Relaxed crystal structures

Sr3Ti2O7 (I4/mmm), relaxed in PBEsol:
{"group": "I4/mmm", "cell": {"a": 3.886, "c": 20.214}, "sites": [["Sr", "2a", 0, 0, 0], ["Sr", "4e", 0, 0, 0.1842], ["Ti", "4e", 0, 0, 0.4022], ["O", "2b", 0, 0, 0.5], ["O", "4e", 0, 0, 0.3059], ["O", "8g", 0, 0.5, 0.0963]]}

BaSr2Ti2O7 (I4/mmm), relaxed in r2SCAN:
{"group": "I4/mmm", "cell": {"a": 3.945, "c": 20.524}, "sites": [["Ba", "2a", 0, 0, 0], ["Sr", "4e", 0, 0, 0.1848], ["Ti", "4e", 0, 0, 0.3997], ["O", "2b", 0, 0, 0.5], ["O", "4e", 0, 0, 0.3057], ["O", "8g", 0, 0.5, 0.0999]]}
